Relaxed surfaces of La4Al3O10 (I4/mmm)

Miller indices refer to the conventional cell with roughly a = 3.8 Å, c = 27.7 Å. A slab's termination, or an adsorbate's site, needn't be the most stable one. Unless it was free, the lattice is the bulk crystal's, which may come from another functional.

A (001) slab (6 Al, 8 La and 20 O atoms), relaxed in r2SCAN:
34
Lattice="5.3451 0 0 0 5.3451 0 0 0 27.1831" pbc="T T F"
O 5.243 0.095 7.845
O 2.769 2.569 7.845
La 2.691 0.016 7.94
La 5.321 2.647 7.94
O 1.333 4.004 9.639
O 1.333 1.332 9.764
Al 2.669 2.669 9.75
O 4.006 4.004 9.764
Al 5.344 5.339 9.75
O 4.006 1.332 9.897
La 5.343 2.669 11.681
O 2.579 2.759 11.666
O 0.088 5.25 11.666
La 2.669 5.34 11.681
O 4.006 1.332 13.442
O 1.333 1.332 13.571
Al 2.67 2.668 13.571
O 4.006 4.004 13.571
Al 5.342 5.341 13.571
O 1.333 4.004 13.7
O 5.251 0.087 15.476
O 2.761 2.577 15.476
La 5.342 2.667 15.461
La 2.671 5.341 15.461
O 1.333 4.004 17.245
O 1.333 1.332 17.378
Al 2.671 2.667 17.392
O 4.006 4.004 17.378
Al 5.341 5.342 17.392
O 4.006 1.332 17.502
La 0.018 2.689 19.201
La 2.649 5.32 19.201
O 2.571 2.767 19.296
O 0.096 5.242 19.296

A (114) slab (15 Al, 20 La and 50 O atoms), relaxed in r2SCAN:
85
Lattice="5.3451 0 0 2.6726 14.8608 0 0 0 28.1085" pbc="T T F"
Al 2.668 4.772 8
O 7.631 13.533 8.041
O 1.853 0.328 8.139
La 5.495 12.969 8.345
La 5.332 6.2 8.693
O 2.683 6.509 8.952
Al 2.942 14.837 8.996
O 6.669 10.842 9.085
O 4.012 10.887 9.1
O 1.343 4.141 9.176
O 3.978 4.105 9.192
La 2.678 8.974 9.385
La 2.721 1.719 9.616
O 5.318 8.326 9.551
O 5.315 1.671 9.674
Al 5.338 10.331 10.196
O 6.564 14.362 10.24
Al 5.351 3.439 10.258
O 3.868 14.167 10.404
La 2.654 12.097 10.765
La 2.667 5.233 11.102
O 5.335 5.578 11.12
O 5.376 12.057 11.064
O 6.675 9.726 11.45
O 4.001 9.753 11.467
O 1.326 3.112 11.596
O 4.042 3.109 11.643
Al 5.325 13.877 11.552
O 2.624 0.851 12.097
O 2.663 7.445 12.135
La 5.332 7.766 12.099
La 5.318 0.716 12.172
Al 2.657 9.383 12.717
Al 2.656 2.539 12.832
O 6.692 13.527 12.841
O 4.037 13.5 12.891
O 2.653 11.183 13.271
La 5.33 11.215 13.374
La 5.334 4.229 13.501
O 2.656 4.493 13.639
O 3.981 8.922 14.022
O 6.655 8.937 14.009
O 1.308 2.094 14.087
O 3.983 2.079 14.099
Al 2.676 12.938 14.054
O 5.329 6.523 14.469
La 2.661 6.787 14.608
La 5.33 14.661 14.735
O 2.653 14.693 14.838
O 4.037 12.376 15.218
Al 5.329 8.476 15.277
O 6.692 12.349 15.268
Al 5.329 1.632 15.392
La 2.645 10.299 15.936
La 2.66 3.25 16.009
O 5.336 3.57 15.973
O 5.297 10.165 16.011
O 3.999 7.903 16.512
O 6.715 7.906 16.465
O 1.328 1.263 16.641
Al 5.325 11.999 16.556
O 4.002 1.289 16.658
O 2.662 5.437 16.988
La 5.34 5.782 17.007
O 5.376 13.819 17.044
La 2.654 13.779 17.343
O 3.868 11.709 17.704
Al 2.665 0.685 17.912
Al 2.679 7.577 17.851
O 6.564 11.514 17.868
O 2.643 9.345 18.434
La 5.393 9.297 18.492
O 2.645 2.69 18.557
La 5.351 2.041 18.724
O 1.306 6.91 18.916
O 4.016 6.875 18.933
O 1.34 0.128 19.009
O 3.997 0.173 19.023
Al 2.942 11.04 19.112
O 5.355 4.507 19.157
La 2.659 4.815 19.416
La 5.495 12.908 19.763
O 4.525 10.688 19.969
Al 5.341 6.243 20.108
O 2.286 12.344 20.068

A (101) slab (18 Al, 24 La and 60 O atoms), relaxed in r2SCAN:
102
Lattice="7.5591 0 0 -1.8898 13.9944 0 0 0 26.8748" pbc="T T F"
O 0.001 0.694 7.824
La 1.809 2.035 8.174
La 5.754 2.039 8.174
O 0.004 4.041 8.283
O 3.777 4.248 8.308
La 1.899 5.81 8.638
La 5.66 5.824 8.643
O 1.889 8.107 9.196
O 5.669 8.138 9.159
O 0.009 10.112 9.257
O 3.77 10.116 9.254
Al 5.669 10.142 9.294
Al 1.89 10.167 9.324
O 5.671 11.997 9.477
Al 5.668 13.838 9.484
O 1.916 0.063 9.65
O 5.645 0.055 9.649
O 1.888 12.023 9.551
Al 1.891 13.86 9.696
O 3.786 1.884 9.811
O -0.007 1.922 10.081
Al 3.779 3.759 10.14
Al 0.001 3.773 10.18
O 1.896 3.791 10.163
O 5.664 3.812 10.161
O 0.012 5.783 10.396
O 3.768 5.808 10.478
La 0.001 8.207 10.811
La 3.778 8.215 10.819
O 5.671 9.95 11.142
O 1.888 9.954 11.156
La -0.026 11.875 11.175
La 3.806 11.877 11.173
O 5.67 13.671 11.505
O 1.89 13.739 11.557
La 1.866 1.538 11.807
La 5.693 1.539 11.808
O 3.783 3.515 12.012
O -0.002 3.63 12.062
La 1.897 5.281 12.32
La 5.664 5.285 12.316
O 1.896 7.657 12.677
O 5.662 7.675 12.731
O -0.002 9.673 12.986
Al 1.89 9.743 12.98
O 3.781 9.683 12.988
Al 5.668 9.759 12.99
O 5.673 11.594 13.239
O 1.887 11.592 13.301
O 0 13.484 13.437
O 3.78 13.484 13.437
Al 5.67 13.471 13.42
Al 1.889 13.497 13.455
O 0.003 1.382 13.574
O 3.776 1.38 13.636
Al 0 3.23 13.895
Al 3.78 3.215 13.885
O 1.892 3.301 13.889
O 5.668 3.29 13.887
O 3.787 5.299 14.144
O -0.007 5.316 14.198
La -0.007 7.692 14.554
La 3.785 7.689 14.559
O 1.892 9.344 14.813
O 5.666 9.459 14.863
La 0.024 11.435 15.068
La 3.756 11.435 15.067
O 5.669 13.229 15.317
O 1.889 13.297 15.37
La 1.916 1.099 15.7
La 5.643 1.097 15.702
O 0.002 3.019 15.718
O 3.778 3.024 15.733
La 1.889 4.767 16.063
La 5.671 4.759 16.056
O 5.681 7.166 16.397
O 1.878 7.191 16.478
O -0.007 9.182 16.712
Al 1.889 9.201 16.695
O 3.785 9.162 16.713
Al 5.669 9.215 16.735
O 1.896 11.051 16.794
O 5.663 11.089 17.064
O -0.026 12.911 17.225
O 3.804 12.918 17.226
Al 5.668 13.108 17.179
O 0.002 0.95 17.324
O 3.778 0.977 17.398
Al 1.891 13.13 17.391
Al 0 2.807 17.551
Al 3.78 2.832 17.581
O 1.88 2.862 17.618
O 5.679 2.858 17.62
O 3.78 4.836 17.716
O 0 4.867 17.678
La 3.789 7.15 18.231
La -0.009 7.163 18.237
O 5.672 8.725 18.566
O 1.886 8.932 18.592
La 0.081 10.939 18.701
La 3.695 10.935 18.701
O 1.889 12.279 19.051

A (103) slab (18 Al, 24 La and 60 O atoms), relaxed in r2SCAN:
102
Lattice="7.5591 0 0 -1.8898 14.9804 0 0 0 26.1353" pbc="T T F"
O 2.002 9.94 7.663
O -0.011 1.151 8.006
Al 5.706 11.644 8.1
O -0.066 11.555 8.229
Al 1.677 11.568 8.264
La 1.808 2.334 8.68
La 5.732 2.366 8.677
O -0.012 6.946 8.808
O 2.052 13.198 8.837
O 3.808 6.992 8.856
La 3.73 9.207 8.974
O 5.544 13.199 8.976
La 0.098 9.141 9.102
O -0.012 4.047 9.185
O 3.793 4.168 9.222
Al 5.648 14.953 9.443
O 1.92 0.013 9.583
Al 1.898 14.866 9.608
O 5.636 0.142 9.659
La 1.912 5.898 9.698
La 5.666 5.897 9.741
O 5.613 10.657 9.849
O 1.961 10.894 9.978
O 3.727 1.722 10.269
O 0.044 1.731 10.522
La -0.085 12.581 10.572
La 3.793 12.586 10.613
O 1.846 8.186 10.797
Al 3.769 3.535 10.973
O 5.665 3.518 11.045
Al 0.009 3.557 11.027
O 1.892 3.593 11.024
O 5.707 8.091 11.004
O 1.884 14.198 11.334
O 5.674 14.232 11.3
O 0.002 10.028 11.568
Al 1.899 10.038 11.623
O 3.782 9.973 11.637
Al 5.663 10.009 11.602
O -0.015 5.42 11.755
O 3.792 5.409 11.829
La 1.876 1.005 12.043
La 5.688 1.022 12.043
O 5.668 11.78 12.33
O 1.897 11.733 12.469
O 3.753 2.803 12.741
La -0.017 7.682 12.659
La 3.803 7.69 12.66
O 0.021 2.939 12.835
Al 5.675 13.568 13.049
Al 1.884 13.532 13.087
O 0 13.55 13.068
O 3.78 13.55 13.068
O 1.869 9.181 13.3
O 5.696 9.317 13.395
La 1.907 4.438 13.476
La 5.646 4.429 13.475
O -0.007 0.387 13.666
O 3.781 0.339 13.805
La 0.014 11.115 14.092
La 3.761 11.098 14.092
O 5.657 6.71 14.306
O 1.905 6.699 14.381
Al -0.009 2.082 14.512
Al 3.785 2.111 14.534
O 5.667 2.146 14.499
O 1.888 2.092 14.567
O 1.886 12.868 14.835
O 5.676 12.902 14.801
O 3.742 4.029 15.132
O -0.002 8.527 15.111
Al 1.881 8.563 15.108
O 3.784 8.602 15.09
Al 5.68 8.585 15.163
O 0.044 3.934 15.339
La 3.766 14.514 15.522
O 1.846 10.389 15.614
La 0.085 14.519 15.563
O 5.722 10.397 15.867
O -0.072 1.226 16.157
O 3.836 1.463 16.287
La -0.022 6.222 16.438
La 3.783 6.223 16.394
O 3.813 11.978 16.476
Al 5.661 12.234 16.527
O -0.031 12.106 16.553
Al 1.912 12.147 16.692
O 5.656 7.952 16.914
La 1.792 2.979 17.033
O 1.902 8.072 16.95
La 5.719 2.912 17.161
O 2.015 13.901 17.159
O 5.641 5.127 17.28
O 1.902 5.174 17.328
O 5.507 13.902 17.299
La 0.081 9.786 17.455
La 3.717 9.754 17.458
Al 0.213 0.552 17.871
O 1.955 0.564 17.906
Al 3.743 0.476 18.036
O 1.901 10.969 18.13
O -0.112 2.18 18.473

A (100) slab (18 Al, 24 La and 60 O atoms), relaxed in r2SCAN:
102
Lattice="3.7796 0 0 0 27.7324 0 0 0 25.0889" pbc="T T F"
O 1.89 10.159 7.744
O 1.89 13.866 7.736
O 1.89 17.573 7.744
La 0 8.194 7.781
La 0 19.539 7.781
Al 0 0 7.907
O 1.89 0 7.886
O 0 1.919 7.923
Al 0 3.797 7.949
O 1.89 3.869 7.889
La 0 11.96 7.904
La 0 15.773 7.904
Al 0 23.936 7.949
O 1.89 23.864 7.889
O 0 25.813 7.923
O 0 5.863 8.089
O 0 21.869 8.089
La 1.89 1.865 9.545
La 1.89 25.867 9.545
O 1.89 8.056 9.644
O 0 10.047 9.632
Al 1.89 10.059 9.638
O 0 13.866 9.642
O 0 17.686 9.632
Al 1.89 17.674 9.638
O 1.89 19.677 9.644
La 1.89 5.579 9.666
O 1.89 11.966 9.678
Al 1.89 13.866 9.662
O 1.89 15.766 9.678
La 1.89 22.153 9.666
O 0 0 9.767
O 0 3.802 9.798
O 0 23.93 9.798
O 1.89 10.027 11.535
O 1.89 13.866 11.545
O 1.89 17.706 11.535
Al 0 0 11.618
Al 0 3.783 11.643
La 0 8.27 11.573
La 0 12.002 11.647
La 0 15.731 11.647
La 0 19.462 11.573
Al 0 23.949 11.643
O 1.89 0 11.675
O 0 1.91 11.702
O 1.89 3.849 11.685
O 0 5.858 11.659
O 0 21.874 11.659
O 1.89 23.883 11.685
O 0 25.823 11.702
La 1.89 1.865 13.442
O 1.89 8.008 13.43
O 0 10.017 13.404
Al 1.89 10.083 13.446
O 1.89 11.957 13.387
O 0 13.866 13.414
O 1.89 15.776 13.387
Al 1.89 17.649 13.446
O 0 17.716 13.404
O 1.89 19.725 13.43
La 1.89 25.868 13.442
O 0 0 13.544
La 1.89 5.596 13.516
Al 1.89 13.866 13.471
La 1.89 22.136 13.516
O 0 3.839 13.554
O 0 23.893 13.554
O 1.89 10.064 15.291
O 1.89 13.866 15.322
O 1.89 17.668 15.291
Al 0 0 15.427
O 1.89 0 15.447
O 0 1.9 15.411
O 0 5.81 15.445
La 0 8.287 15.422
La 0 19.446 15.422
O 0 21.922 15.445
O 0 25.832 15.411
Al 0 3.807 15.451
O 1.89 3.819 15.456
La 0 12.001 15.544
La 0 15.731 15.544
Al 0 23.925 15.451
O 1.89 23.913 15.456
O 1.89 8.003 17
O 1.89 19.73 17
Al 1.89 10.069 17.14
Al 1.89 17.663 17.14
La 1.89 1.906 17.185
O 0 9.997 17.2
O 1.89 11.947 17.166
O 0 13.866 17.203
Al 1.89 13.866 17.182
O 1.89 15.785 17.166
O 0 17.735 17.2
La 1.89 25.826 17.185
O 0 3.707 17.345
La 1.89 5.672 17.308
La 1.89 22.06 17.308
O 0 24.026 17.345
O 0 0 17.353

A (103) slab (9 Al, 12 La and 30 O atoms), relaxed in r2SCAN with the first 20 atoms held:
51
Lattice="3.7796 0 0 -1.8898 14.9804 0 0 0 25.8263" pbc="T T F"
Al 0 3.522 11.009
O 1.89 3.511 11.005
O 1.89 14.265 11.318
O 0 10.039 11.632
Al 1.89 10.028 11.627
O 0 5.342 11.753
La 1.89 1.037 12.035
O 1.89 11.791 12.348
La 0 7.604 12.678
O 0 2.796 12.754
O 0 13.55 13.068
Al 1.89 13.55 13.068
O 1.89 9.324 13.381
La 1.89 4.516 13.457
O 0 0.329 13.787
La 0 11.083 14.101
O 1.89 6.777 14.382
Al 0 2.092 14.508
O 1.89 2.081 14.503
O 1.89 12.835 14.817
O 0 1.091 7.943
O 0 11.272 7.971
Al 1.89 11.624 8.243
La 1.89 2.241 8.582
O 0 6.956 8.809
O 1.89 13.198 8.96
O 0 4.142 9.199
La 0 9.087 9.255
Al 0 0.017 9.453
O 1.89 0.033 9.668
La 1.89 5.773 9.671
O 1.89 10.646 9.808
O 0 1.725 10.437
La 0 12.696 10.586
O 1.89 8.154 10.924
O 0 8.602 15.127
Al 1.89 8.592 15.144
O 0 3.981 15.231
La 0 14.546 15.527
O 1.89 10.397 15.808
O 0 1.4 16.264
La 0 6.233 16.424
O 0 11.994 16.577
Al 1.89 12.187 16.56
La 1.89 3.002 16.974
O 1.89 8.053 16.964
O 1.89 13.894 17.157
O 1.89 5.194 17.302
La 0 9.734 17.449
Al 0 0.503 17.897
O 1.89 0.771 18.1

A (102) slab (18 Al, 24 La and 60 O atoms), relaxed in r2SCAN with the first 41 atoms held:
102
Lattice="3.7796 0 0 0 28.7442 0 0 0 27.8858" pbc="T T F"
O 0 12.881 11.772
Al 1.89 12.881 11.772
O 0 27.253 11.772
La 0 6.932 12.109
O 0 21.188 12.077
La 1.89 0.335 12.27
O 1.89 14.715 12.272
O 1.89 8.724 12.598
Al 0 23.085 12.595
O 1.89 23.096 12.598
O 0 2.169 12.77
O 0 16.541 12.77
Al 1.89 16.553 12.773
La 0 10.558 13.098
O 0 24.922 13.095
La 1.89 3.961 13.258
O 1.89 18.45 13.29
O 1.89 12.384 13.595
Al 0 26.756 13.595
O 1.89 26.756 13.595
O 1.89 6.319 13.901
La 1.89 20.807 13.932
La 0 14.21 14.093
O 0 28.59 14.095
O 0 8.227 14.421
Al 1.89 8.216 14.418
O 0 22.599 14.421
Al 0 1.684 14.596
O 1.89 1.672 14.593
O 1.89 16.044 14.593
O 1.89 10.053 14.919
La 1.89 24.433 14.921
O 0 3.581 15.113
La 0 17.837 15.081
O 0 11.887 15.419
Al 1.89 11.887 15.419
O 0 26.259 15.419
O 0 20.194 15.724
La 0 5.938 15.756
O 1.89 13.721 15.918
La 1.89 28.085 15.916
O 0 5.965 8.406
La 0 8.145 8.508
La 1.89 1.287 8.774
O 1.89 23.965 8.857
O 1.89 9.792 8.953
Al 0 24.274 9.032
O 0 3.074 9.055
La 1.89 4.922 9.404
La 0 11.591 9.539
O 0 25.938 9.57
O 1.89 13.386 9.919
O 1.89 27.9 9.93
Al 0 27.703 9.955
O 1.89 7.346 10.237
O 1.89 19.675 10.228
La 1.89 21.903 10.278
O 0 0.842 10.482
La 0 15.147 10.561
Al 1.89 9.232 10.783
O 0 9.26 10.772
O 0 23.575 10.753
Al 0 2.71 10.92
O 1.89 2.713 10.945
O 1.89 16.846 10.859
La 0 18.744 11.202
O 1.89 11.065 11.273
La 1.89 25.479 11.288
O 0 4.635 11.422
O 1.89 7.697 16.173
O 1.89 22.042 16.205
Al 0 22.138 16.29
O 0 1.264 16.436
Al 1.89 15.526 16.409
O 0 15.579 16.402
O 0 23.952 16.605
La 0 9.464 16.858
O 1.89 17.472 16.908
La 1.89 2.987 16.99
O 1.89 25.755 17.139
O 1.89 11.387 17.211
O 1.89 5.283 17.25
Al 0 25.842 17.321
O 0 27.674 17.621
La 0 13.013 17.796
La 1.89 20.038 17.842
Al 1.89 7.192 17.929
O 0 7.11 17.964
Al 0 0.579 18.141
O 0 21.709 18.128
O 1.89 15.089 18.295
O 1.89 0.97 18.371
O 1.89 8.996 18.458
La 1.89 23.754 18.513
La 0 16.762 18.647
O 0 18.926 18.832
O 0 10.838 18.977
Al 1.89 10.788 18.963
O 0 24.957 18.979
O 1.89 12.624 19.489
Al 1.89 14.299 19.966
O 0 14.687 20.182

A (118) slab (15 Al, 20 La and 50 O atoms), relaxed in r2SCAN:
85
Lattice="5.3451 0 0 2.6726 17.5086 0 0 0 26.2228" pbc="T T F"
O 5.469 0.893 7.58
La 5.311 3.086 7.859
O 1.36 5.268 8.099
O 3.949 5.408 8.133
La 2.567 7.291 8.08
O 2.84 2.789 8.159
O 5.645 7.926 8.533
Al 5.375 12.879 8.693
Al 2.692 4.403 8.969
Al 0.034 0.068 9.068
O 2.767 9.496 9.681
La 5.382 9.836 9.653
O 4.05 12.085 9.784
O 6.699 12.063 9.779
O 6.738 16.698 9.841
La 2.702 14.285 9.917
O 5.37 14.319 9.889
O 4.022 16.739 9.888
La 5.35 6.015 10.012
La 2.692 1.495 10.078
O 5.317 1.552 10.098
O 1.38 3.8 10.225
O 4.02 3.869 10.258
O 2.645 6.391 10.356
Al 2.712 11.188 10.673
Al 5.382 15.882 10.87
Al 5.362 3.029 11.248
O 5.343 8.046 11.641
La 2.7 8.221 11.793
O 6.711 10.43 11.838
O 4.044 10.465 11.869
O 2.694 12.758 11.949
La 5.377 12.747 11.951
O 4.024 15.076 12.02
O 6.733 15.068 12.01
O 5.406 17.374 12.124
La 2.701 17.327 12.221
O 1.355 2.178 12.284
O 4.019 2.214 12.302
La 2.689 4.448 12.296
O 5.385 4.612 12.483
Al 5.371 9.611 12.884
Al 2.703 14.245 13.111
Al 2.698 1.371 13.339
O 2.713 6.37 13.74
La 5.361 6.534 13.927
O 1.346 8.767 13.921
O 4.027 8.804 13.939
La 2.701 11.163 14.002
O 5.406 11.117 14.099
O 4.024 13.414 14.203
O 6.733 13.422 14.213
O 2.694 15.732 14.274
La 5.377 15.743 14.272
O 1.371 0.516 14.354
O 4.039 0.552 14.384
La 5.372 2.761 14.43
O 2.671 2.936 14.581
Al 2.69 7.953 14.975
Al 5.382 12.608 15.353
Al 2.712 17.302 15.55
O 5.318 4.59 15.867
O 1.348 7.113 15.964
O 4.053 7.181 15.998
O 2.645 9.429 16.125
La 5.365 9.487 16.145
La 2.677 4.967 16.211
O 4.022 11.752 16.335
La 2.702 14.206 16.306
O 5.37 14.171 16.333
O 6.738 11.792 16.382
O 4.05 16.405 16.439
O 6.699 16.427 16.444
O 5.439 1.486 16.542
La 2.709 1.146 16.57
Al 2.707 10.913 17.155
Al 5.365 6.579 17.254
Al 5.375 15.611 17.529
O 2.973 3.055 17.69
La 5.24 3.69 18.143
O 1.277 5.573 18.09
O 4.032 5.714 18.124
O 5.512 8.193 18.064
La 2.639 7.896 18.364
O 2.796 10.089 18.643

A (101) slab (9 Al, 12 La and 30 O atoms), relaxed in r2SCAN with the first 20 atoms held:
51
Lattice="3.7796 0 0 -1.8898 13.9944 0 0 0 26.6093" pbc="T T F"
O 1.89 7.255 11.299
O 0 9.215 11.567
Al 1.89 9.203 11.565
O 1.89 11.09 11.822
O 0 12.974 12.079
Al 1.89 12.974 12.079
O 0 0.863 12.336
Al 0 2.75 12.593
O 1.89 2.738 12.591
O 0 4.698 12.858
La 0 7.119 13.188
O 1.89 8.96 13.439
La 0 10.843 13.696
O 1.89 12.718 13.951
La 1.89 0.599 14.207
O 0 2.483 14.464
La 1.89 4.324 14.714
O 1.89 6.745 15.044
O 0 8.705 15.312
Al 1.89 8.693 15.31
O 0 9.511 7.729
Al 1.89 9.93 7.9
O 1.89 11.66 8.134
O 0 13.5 8.419
Al 1.89 13.535 8.415
O 0 1.395 8.666
Al 0 3.225 8.929
O 1.89 3.341 8.871
O 0 5.295 9.386
La 0 7.647 9.374
O 1.89 9.428 9.662
La 0 11.479 9.894
O 1.89 13.221 10.237
La 1.89 1.125 10.331
O 0 3.008 10.753
La 1.89 4.759 10.867
O 1.89 10.603 15.532
O 0 12.457 15.845
Al 1.89 12.464 15.812
O 0 0.335 16.078
Al 0 2.214 16.331
O 1.89 2.195 16.339
O 0 4.163 16.622
La 0 6.701 17.121
O 1.89 8.623 17.233
La 0 10.382 17.322
O 1.89 12.194 17.724
La 1.89 0.036 17.87
O 0 1.899 18.214
O 1.89 5.798 18.215
La 1.89 3.613 18.426
